Relaxed surfaces of TaAlSi (Cmcm)

Miller indices refer to the conventional cell with roughly a = 3.6 Å, b = 14.9 Å, c = 3.5 Å. A slab's termination, or an adsorbate's site, needn't be the most stable one. Unless it was free, the lattice is the bulk crystal's, which may come from another functional.

A (010) slab (4 Al, 4 Si and 4 Ta atoms), relaxed in r2SCAN:
12
Lattice="3.6553 0 0 0 3.6615 0 0 0 26.8979" pbc="T T F"
Si 0.914 0 7.571
Ta 2.741 1.831 7.904
Al 2.741 0 10.001
Al 0.914 1.831 10
Ta 0.914 0 12.153
Si 2.741 1.831 12.603
Si 0.914 1.831 14.295
Ta 2.741 0 14.745
Al 0.914 0 16.897
Al 2.741 1.831 16.898
Ta 0.914 1.831 18.994
Si 2.741 0 19.327
